Relaxed structures: amorphous Si21Ge7Te72

A learned potential made each cell by melting and quenching, and DFT then relaxed it at 0 K.

A cell of the glass, with its volume free (7 Ge, 21 Si and 72 Te atoms), relaxed in r2SCAN+rVV10:
100
Lattice="15.3343 0 0 0 15.3343 0 0 0 15.3343" pbc="T T T"
Si 8.72 4.477 0.017
Te 10.589 6.177 0.176
Te 0.276 13.604 0.179
Te 4.997 6.206 0.352
Te 0.895 5.677 0.465
Te 12.304 9.577 0.717
Te 6.355 10.543 0.875
Ge 13.721 15.26 0.885
Te 9.991 2.483 0.966
Si 3.112 4.604 1.033
Te 0.998 9.469 0.988
Si 6.936 4.959 1.494
Te 11.559 14.073 1.741
Si 9.179 7.526 1.777
Te 7.249 14.347 1.896
Te 6.043 2.677 2.147
Si 8.152 1.339 2.217
Si 14.212 9.744 2.327
Te 14.532 1.896 2.409
Si 0.811 12.881 2.52
Si 10.584 9.206 2.577
Te 2.552 11.067 2.668
Te 9.166 11.251 2.961
Te 13.915 5.485 3.214
Te 3.318 4.257 3.54
Te 7.912 6.162 3.482
Si 14.289 11.793 3.519
Te 4.605 8.381 3.558
Ge 13.863 7.996 3.924
Si 12.428 13.168 3.91
Te 2.049 14.55 3.943
Te 2.434 6.759 4.252
Si 0.007 0.605 4.387
Te 9.286 0.768 4.419
Te 5.608 12.1 4.542
Te 11.5 8.571 4.822
Te 11.76 5.136 4.979
Te 10.462 12.26 5.233
Ge 5.416 9.717 5.708
Te 13.534 14.673 5.679
Te 1.058 2.316 5.861
Te 5.979 2.813 5.85
Te 0.067 8.584 5.949
Te 15.176 11.409 5.886
Si 7.357 0.675 6.032
Te 12.215 2.679 6.131
Te 7.825 8.846 6.36
Te 6.27 13.794 6.703
Si 14.433 3.027 7.283
Te 3.421 9.718 7.417
Te 15.244 5.395 7.473
Te 1.749 13.947 7.598
Te 8.954 5.092 7.9
Te 4.997 6.088 7.912
Si 7.153 3.242 8.043
Ge 13.4 12.254 8.023
Si 7.335 7.057 8.092
Te 11.331 14.013 8.223
Te 12.147 9.981 8.306
Te 8.306 0.993 8.372
Te 3.064 0.653 8.907
Te 12.909 6.149 8.905
Te 14.152 1.576 9.343
Te 0.822 8.356 9.529
Te 0.25 12.58 9.525
Si 13.641 8.451 9.618
Te 6.71 10.656 9.735
Te 5.41 3.853 9.756
Si 4.336 9.778 9.782
Te 9.926 12.552 10.064
Si 1.169 1.628 10.275
Te 7.759 8.188 10.36
Te 4.02 7.445 10.85
Te 10.513 6.651 11.119
Te 3.005 11.513 11.103
Te 1.77 3.921 11.184
Te 6.095 14.103 11.172
Te 9.686 1.388 11.718
Si 1.332 9.633 11.673
Te 5.483 1.393 11.873
Si 13.25 8.667 11.895
Ge 10.129 14.208 12.075
Te 1.061 0.242 12.402
Te 10.857 9.059 12.496
Te 12.103 4.858 12.56
Te 12.702 14.034 12.576
Te 14.603 10.659 12.701
Te 14.243 6.602 12.936
Te 7.83 4.256 13.039
Te 2.645 8.138 13.194
Ge 1.433 2.601 13.421
Ge 7.679 1.589 13.526
Si 6.468 13.149 13.502
Te 5.163 10.954 13.72
Te 8.944 12.863 14.01
Te 12.718 1.024 14.056
Te 14.671 3.539 14.701
Te 3.39 2.428 15.115
Te 7.953 8.506 15.153
Te 5.326 14.573 15.291

A cell of the glass, with its volume free (7 Ge, 21 Si and 72 Te atoms), relaxed in r2SCAN+rVV10:
100
Lattice="15.3537 0 0 0 15.3537 0 0 0 15.3537" pbc="T T T"
Te 6.037 4.251 0.027
Te 0.252 13.298 0.075
Ge 7.443 12.188 0.496
Te 0.757 4.278 0.857
Si 4.994 9.516 0.931
Te 11.021 0.218 0.953
Te 10.134 4.065 1.05
Ge 1.862 8.619 1.136
Te 9.826 11.461 1.3
Te 3.07 1.155 1.527
Te 2.994 10.941 1.558
Te 13.811 5.603 1.838
Si 7.744 3.803 1.867
Te 13.685 12.463 1.891
Te 5.612 13.075 2.181
Te 14.412 1.282 2.53
Te 7.099 1.448 2.601
Si 12.753 14.715 2.636
Te 4.562 4.764 3.014
Ge 1.976 5.058 3.017
Te 6.499 9.115 2.986
Si 4.73 2.21 3.157
Te 11.162 7.553 3.211
Si 1.328 0.468 3.279
Si 10.234 5.166 3.311
Te 1.694 7.582 3.516
Te 7.806 5.316 3.923
Si 6.315 11.431 4.003
Te 2.25 13.689 4.398
Te 12.366 10.931 4.6
Te 8.625 12.179 4.717
Te 11.715 3.832 4.824
Te 0.906 11.29 4.825
Te 11.553 14.666 4.844
Si 1.765 1.806 5.15
Te 0.844 4.157 5.199
Te 4.266 1.568 5.556
Si 11.112 7.761 5.747
Te 13.752 13.084 5.682
Te 4.678 11.384 5.941
Si 12.881 9.191 6.343
Te 8.005 0.682 6.438
Te 15.283 8.373 6.479
Te 9.224 9.227 6.69
Si 8.003 13.494 6.786
Te 0.659 0.472 7.014
Te 10.997 5.495 6.962
Te 5.966 7.448 7.076
Si 6.107 12.461 7.746
Te 4.109 5.476 7.816
Te 8.191 4.086 7.958
Te 1.666 11.843 8
Te 14.923 2.816 8.12
Te 10.023 13.337 8.304
Te 11.644 1.72 8.381
Si 9.451 0.429 8.5
Ge 15.191 10.022 8.516
Te 12.575 10.324 8.574
Si 7.476 6.386 8.78
Te 9.602 7.757 9.027
Te 4.617 14.034 9.087
Te 6.987 10.636 9.223
Te 6.176 2.658 9.318
Te 13.98 6.207 9.315
Te 2.803 7.486 9.346
Te 1.947 3.434 9.482
Te 14.208 13.886 10.203
Ge 1.038 5.808 10.274
Si 1.914 11.5 10.518
Te 8.113 0.946 10.621
Si 11.776 2.489 10.801
Te 0.498 9.438 10.987
Te 6.708 6.491 11.179
Te 10.622 4.703 11.301
Te 7.685 12.333 11.379
Si 5.228 13.003 11.353
Te 14.196 2.584 11.514
Si 12.708 6.15 11.495
Ge 6.216 3.981 11.643
Te 3.018 1.061 11.671
Te 1.157 13.605 11.713
Te 3.972 10.833 11.757
Te 11.956 8.511 12.058
Te 10.812 0.601 12.209
Te 3.76 3.696 12.426
Ge 12.992 14.445 12.467
Te 1.124 5.994 12.854
Te 4.564 14.642 13.2
Si 14.048 5.671 13.355
Te 7.712 2.915 13.481
Te 11.926 12.294 13.466
Te 13.391 3.37 14.113
Te 14.598 0.174 14.261
Te 8.126 14.148 14.261
Te 6.433 10.295 14.393
Te 11.246 7.81 14.652
Si 13.628 7.109 15.157
Te 15.025 9.211 15.208
Si 10.427 13.408 15.171
Te 3.888 7.479 15.275

A cell of the glass, with its volume free (7 Ge, 21 Si and 72 Te atoms), relaxed in r2SCAN+rVV10:
100
Lattice="15.3403 0 0 0 15.3403 0 0 0 15.3403" pbc="T T T"
Te 12.149 4.323 0.046
Te 6.265 14.269 0.049
Si 10.537 8.002 0.055
Te 6.3 7.091 0.226
Te 13.05 8.254 0.216
Si 4.815 9.141 0.608
Te 6.019 2.978 1.013
Te 2.529 13.267 1.037
Te 1.893 3.382 1.145
Te 13.18 0.647 1.188
Te 2.376 8.918 1.24
Te 10.065 13.269 1.253
Te 14.769 11.143 1.912
Si 7.52 8.158 2.195
Te 9.809 9.154 2.181
Si 10.946 0.02 2.313
Te 9.192 1.88 2.367
Te 13.088 6.943 2.637
Te 5.994 10.1 2.637
Te 5.838 14.58 2.774
Te 2.913 1.612 3.027
Te 13.993 2.491 3.209
Ge 1.277 12.487 3.188
Te 12.685 11.191 3.724
Te 5.154 5.377 3.952
Si 7.193 6.86 4.108
Te 7.511 12.913 4.121
Si 0.665 1.303 4.173
Si 13.096 8.805 4.434
Te 3.13 11.037 4.497
Te 9.122 5.354 4.736
Te 0.031 14.254 4.711
Te 11.537 14.74 4.718
Te 0.164 8.19 4.775
Te 8.409 1.842 5.157
Ge 11.337 2.122 5.295
Ge 8.939 14.654 5.423
Te 9.988 10.776 5.76
Te 6.745 8.625 5.858
Te 12.823 5.311 6.201
Te 1.821 4.823 6.31
Te 11.409 8.384 6.289
Te 3.813 14.391 6.544
Te 0.914 2.205 6.553
Te 5.466 4.815 6.665
Si 2.99 12.044 6.803
Si 7.968 5.314 7.013
Ge 0.875 9.188 7.064
Te 3.244 7.943 7.24
Te 0.595 11.731 7.519
Ge 15.001 5.629 7.611
Te 12.065 1.43 7.761
Si 10.319 12.124 7.873
Te 12.653 12.888 7.92
Te 8.626 13.987 7.908
Te 8.226 7.606 8.046
Si 12.41 3.848 8.3
Te 8.583 3.389 8.516
Te 4.394 10.839 8.587
Te 14.601 8.053 8.816
Te 5.341 1.617 9.048
Si 3.844 14.913 9.01
Te 1.385 0.087 9.545
Te 14.594 3.975 9.548
Si 10.621 4.349 9.717
Si 3.115 7.122 9.665
Te 3.165 4.608 9.928
Te 9.833 10.623 9.852
Te 5.082 13.072 10.215
Te 12.405 13.914 10.604
Ge 1.182 8.121 10.73
Te 9.946 6.472 10.805
Te 7.097 0.466 10.894
Te 5.089 7.761 11.094
Te 1.764 10.64 11.193
Te 11.474 2.648 11.449
Si 10.713 12.289 11.535
Te 12.669 6.834 11.83
Si 4.671 5.38 11.852
Te 0.798 14.511 12.082
Te 6.933 4.338 12.199
Si 6.195 1.959 12.713
Te 8.659 13.346 12.689
Ge 12.859 4.404 12.856
Te 0.209 7.093 12.867
Te 3.708 1.656 12.984
Te 0.144 3.889 13.118
Te 9.614 9.154 13.372
Te 0.39 11.091 13.55
Te 11.668 11.115 13.569
Te 12.591 14.419 13.675
Te 0.525 1.206 14.04
Te 4.616 10.713 13.977
Te 3.442 5.628 14.057
Si 10.202 14.453 14.368
Te 9.558 1.594 14.591
Si 7.021 1.266 14.78
Si 3.909 3.295 14.936
Si 2.383 11.023 15.139
Te 9.733 5.585 15.259

A cell of the glass, with its volume free (7 Ge, 21 Si and 72 Te atoms), relaxed in r2SCAN+rVV10:
100
Lattice="15.2936 0 0 0 15.2936 0 0 0 15.2936" pbc="T T T"
Te 8.985 2.771 0.215
Ge 3.505 5.523 0.523
Te 3.004 9.524 0.456
Te 8.651 11.537 0.485
Te 1.615 7.244 1.136
Ge 10.014 9.421 1.141
Te 5.508 8.614 1.234
Te 3.01 1.058 1.262
Te 12.483 5.053 1.506
Te 0.258 12.043 1.631
Te 5.765 0.966 1.778
Te 12.353 1.65 1.759
Si 14.603 14.328 1.882
Te 8.8 15.186 2.1
Te 8.55 7.507 2.247
Te 5.567 12.164 2.211
Te 12.114 14.192 2.174
Te 4.335 4.683 2.837
Te 11.929 9.966 2.826
Ge 8.068 12.701 2.77
Te 0.398 3.896 2.867
Si 2.724 2.792 3.072
Si 14.094 2.08 3.614
Te 8.662 3.611 3.866
Te 0.119 0.001 4.095
Te 1.812 9.921 4.05
Ge 5.134 0.242 4.206
Te 11.184 4.781 4.175
Te 4.003 13.171 4.231
Si 8.994 1.132 4.313
Te 14.18 7.261 4.36
Si 8.405 8.511 4.592
Si 10.266 9.999 4.744
Te 6.19 9.638 5.088
Te 9.255 12.312 5.07
Te 3.516 1.968 5.345
Si 12.519 2.741 5.282
Te 2.904 7.74 5.319
Te 11.076 0.696 5.66
Te 15.16 11.247 5.685
Te 7.185 0.357 5.879
Si 0.692 6.732 6.054
Si 13.887 9.078 6.152
Te 8.733 6.743 6.369
Te 1.213 4.332 6.559
Te 5.967 6.014 6.847
Te 11.444 9.213 6.847
Te 12.962 12.894 7.159
Si 5.935 8.533 7.37
Te 13.115 3.561 7.597
Te 4.297 13.762 7.983
Te 15.029 7.91 8.091
Te 0.557 0.434 8.299
Te 10.031 13.126 8.278
Te 3.811 9.444 8.412
Te 3.122 5.627 8.469
Te 10.49 2.864 8.552
Si 14.335 13.79 9.01
Te 7.667 9.29 9.05
Te 3.545 2.947 9.286
Si 2.26 14.262 9.419
Te 7.345 4.917 9.684
Te 0.846 12.22 9.935
Si 5.63 12.783 9.905
Ge 7.911 13.607 9.86
Te 7.432 0.912 10.006
Si 5.595 10.441 9.976
Te 11.979 6.296 10.46
Si 11.175 12.741 10.495
Te 12.19 10.396 10.635
Si 10.827 4.068 10.749
Te 0.396 4.201 10.792
Te 12.807 14.627 10.833
Ge 5.217 4.005 10.96
Te 4.732 6.597 11.007
Te 3.158 0.29 11.413
Si 13.567 4.948 11.878
Si 4.649 13.599 11.899
Te 8.714 4.366 12.065
Te 2.423 7.783 12.127
Te 9.199 12.966 12.071
Te 12.331 2.84 12.36
Si 7.33 0.933 12.503
Te 5.632 10.028 12.455
Ge 1.274 5.588 12.822
Te 3.387 11.662 12.978
Te 5.658 2.726 13.212
Si 12.408 10.275 13.171
Te 0.7 13.827 13.307
Te 9.614 0.781 13.65
Te 14.841 9.723 13.722
Te 6.256 14.245 13.696
Te 14.27 6.224 13.957
Te 10.696 8.533 14.042
Te 2.382 3.746 14.28
Te 12.134 12.422 14.475
Si 14.652 12.091 14.552
Te 5.623 6.541 14.704
Te 10.349 5.131 15.021
Te 14.954 0.458 15.071

A cell of the glass, with its volume free (7 Ge, 21 Si and 72 Te atoms), relaxed in r2SCAN+rVV10:
100
Lattice="15.3306 0 0 0 15.3306 0 0 0 15.3306" pbc="T T T"
Te 9.174 7.804 0.22
Te 10.417 12.047 0.166
Te 12.982 7.039 0.57
Te 10.376 1.586 0.716
Te 5.601 14.506 0.722
Te 2.254 12.667 0.837
Si 12.817 12.198 0.863
Si 6.061 12.025 0.985
Si 4.006 10.907 1.2
Te 13.795 14.483 1.423
Te 1.862 5.659 1.512
Te 8.268 5.53 1.588
Te 4.547 2.294 2.45
Te 11.926 3.36 2.351
Te 4.405 5.142 2.437
Te 1.479 1.771 2.456
Te 7.386 2.65 2.928
Te 7.182 8.938 2.935
Te 14.982 9.6 2.92
Te 7.505 11.706 3.032
Te 12.667 11.037 3.137
Ge 1.422 11.537 3.065
Si 10.187 5.007 3.214
Ge 1.244 4.134 3.584
Te 3.584 10.134 3.578
Ge 2.909 15.06 3.774
Te 11.079 7.266 4.056
Te 14.247 4.931 4.425
Si 8.837 8.283 4.748
Te 0.937 13.458 4.684
Te 6.513 14.717 5.147
Te 3.098 4.965 5.215
Si 7.317 1.766 5.293
Te 10.326 4.147 5.691
Te 9.754 1.439 5.828
Te 7.186 6.767 5.922
Te 0.116 7.9 6.044
Te 9.954 12.171 6.085
Te 2.747 0.931 6.16
Si 9.08 9.847 6.502
Te 13.733 1.501 6.556
Te 1.949 9.905 6.566
Te 13.878 11.764 6.844
Ge 14.39 3.971 6.85
Te 6.105 3.209 6.988
Si 4.825 15.118 6.975
Te 6.74 9.785 7.496
Te 1.583 4.259 7.587
Si 11.605 11.311 7.795
Te 8.829 5.658 7.903
Si 1.177 6.773 8.028
Te 10.876 8.913 8.032
Te 4.168 12.91 7.95
Te 3.57 7.618 8.09
Te 12.967 5.66 8.245
Si 5.645 1.3 8.583
Te 6.732 12.281 8.755
Ge 14.039 0.492 8.973
Si 15.092 12.043 9.041
Te 0.814 14.313 8.994
Te 11.58 14.894 9.044
Te 1.737 10.507 9.397
Te 4.657 5.443 9.672
Te 3.456 1.851 9.843
Te 9.664 2.827 9.803
Si 11.614 12.498 9.795
Te 14.911 6.65 10.021
Te 7.568 0.915 10.248
Te 14.239 2.575 10.575
Te 8.414 7.044 10.598
Te 13.604 11.636 11.036
Si 5.893 6.971 11.241
Te 5.403 9.44 11.193
Te 9.604 12.043 11.233
Ge 8.899 4.571 11.61
Te 5.24 14.107 11.7
Te 2.151 7.379 11.892
Si 3.548 0.638 12.068
Te 2.073 11.515 12.32
Te 6.646 3.596 12.549
Te 11.653 8.674 12.577
Si 0.19 1.957 12.699
Si 3.346 9.458 12.705
Te 1.989 3.775 12.811
Te 1.259 15.016 12.812
Te 12.476 14.994 12.803
Te 11.031 4.541 13.123
Ge 10.433 13.463 13.297
Te 8.729 0.098 13.563
Te 5.905 6.045 13.598
Si 6.677 13.975 13.837
Te 0.148 7.066 13.852
Te 3.881 2.213 14.038
Te 7.082 11.487 14.043
Si 13.633 8.778 14.138
Si 11.05 6.821 14.205
Te 14.137 2.666 14.709
Te 14.533 11.071 14.695
Si 12.582 0.681 15.103
Te 3.881 8.816 15.125

A cell of the glass, with its volume free (7 Ge, 21 Si and 72 Te atoms), relaxed in r2SCAN+rVV10:
100
Lattice="15.2698 0 0 0 15.2698 0 0 0 15.2698" pbc="T T T"
Te 9.843 5.385 0.043
Te 3.977 7.19 0.042
Si 2.312 0.707 0.267
Ge 11.42 10.472 0.282
Te 3.347 13.683 0.352
Te 9 0.932 0.52
Te 11.678 13.332 0.527
Si 6.112 8.295 0.85
Te 12.609 2.476 1.509
Si 7.864 11.512 1.49
Si 0.04 10.78 1.585
Te 5.535 10.605 1.829
Te 13.194 9.558 2.1
Te 9.542 9.84 2.187
Si 3.514 3.024 2.298
Te 2 9.338 2.311
Te 7.131 6.655 2.513
Te 1.85 1.167 2.736
Te 7.917 13.812 2.675
Si 10.476 13.97 2.731
Te 2.599 5.321 3.006
Si 11.353 0.895 3.141
Te 0.3 12.72 3.201
Te 14.29 6.182 3.474
Te 5.679 2.74 3.623
Te 14.075 3.426 4.134
Te 11.543 6.358 4.15
Ge 2.154 11.189 4.194
Te 9.812 2.454 4.391
Te 11.179 12.229 4.44
Te 13.456 0.176 4.468
Te 5.984 8.16 4.541
Te 4.354 12.595 4.546
Si 11.738 4 5.011
Te 2.388 4.227 5.558
Si 4.886 4.012 5.67
Te 14.097 9.96 5.881
Te 2.918 14.459 6
Ge 6.043 6.109 6.09
Si 12.279 13.798 6.062
Te 1.483 9.963 6.419
Te 8.136 11.54 6.588
Te 8.467 5.254 6.66
Te 8.912 8.909 6.92
Te 15.092 1.183 7.134
Te 13.563 12.168 7.522
Te 11.771 4.079 7.551
Te 10.796 15.151 7.582
Te 5.316 2.746 7.812
Te 14.785 4.917 7.988
Ge 12.653 1.656 8.203
Te 5.238 7.335 8.236
Si 3.995 13.841 8.232
Te 6.494 14.368 8.207
Si 6.544 11.859 8.487
Si 7.332 4.073 8.609
Te 4.082 11.349 8.659
Te 13.281 7.106 8.944
Te 1.834 6.335 9.007
Te 1.615 1.832 9.183
Ge 9.112 9.053 9.498
Te 8.905 2.51 9.751
Si 6.551 5.934 9.856
Te 14.028 14.383 9.945
Si 2.92 15.07 9.979
Te 11.631 9.641 10.142
Si 0.109 7.614 10.309
Te 7.445 10.765 10.572
Te 0.464 10.07 10.71
Te 13.117 1.649 10.762
Te 8.687 6.864 10.846
Te 10.441 12.402 11.078
Te 4.559 1.06 11.43
Te 11.645 4.6 11.439
Te 4.7 5.643 11.569
Te 1.689 13.531 11.605
Te 12.988 12.91 12.007
Te 9.474 14.901 11.974
Te 0.838 4.322 12.09
Si 15.048 6.556 12.344
Te 5.781 13.995 12.294
Te 7.887 3.227 12.437
Si 12.775 6.403 12.795
Te 11.662 8.671 12.766
Si 1.213 10.003 13.164
Si 3.613 12.998 13.189
Te 3.732 10.448 13.309
Si 10.172 3.846 13.359
Ge 5.896 6.238 13.806
Te 0.381 0.736 13.914
Te 7.443 8.358 13.963
Te 11.318 1.686 14.266
Te 0.592 7.852 14.346
Te 7.988 11.896 14.269
Te 14.865 3.333 14.437
Ge 9.449 14.034 14.389
Te 15.192 11.761 14.497
Te 3.91 2.638 15.098
Te 7.001 4.295 15.159
Te 12.658 6.139 15.264
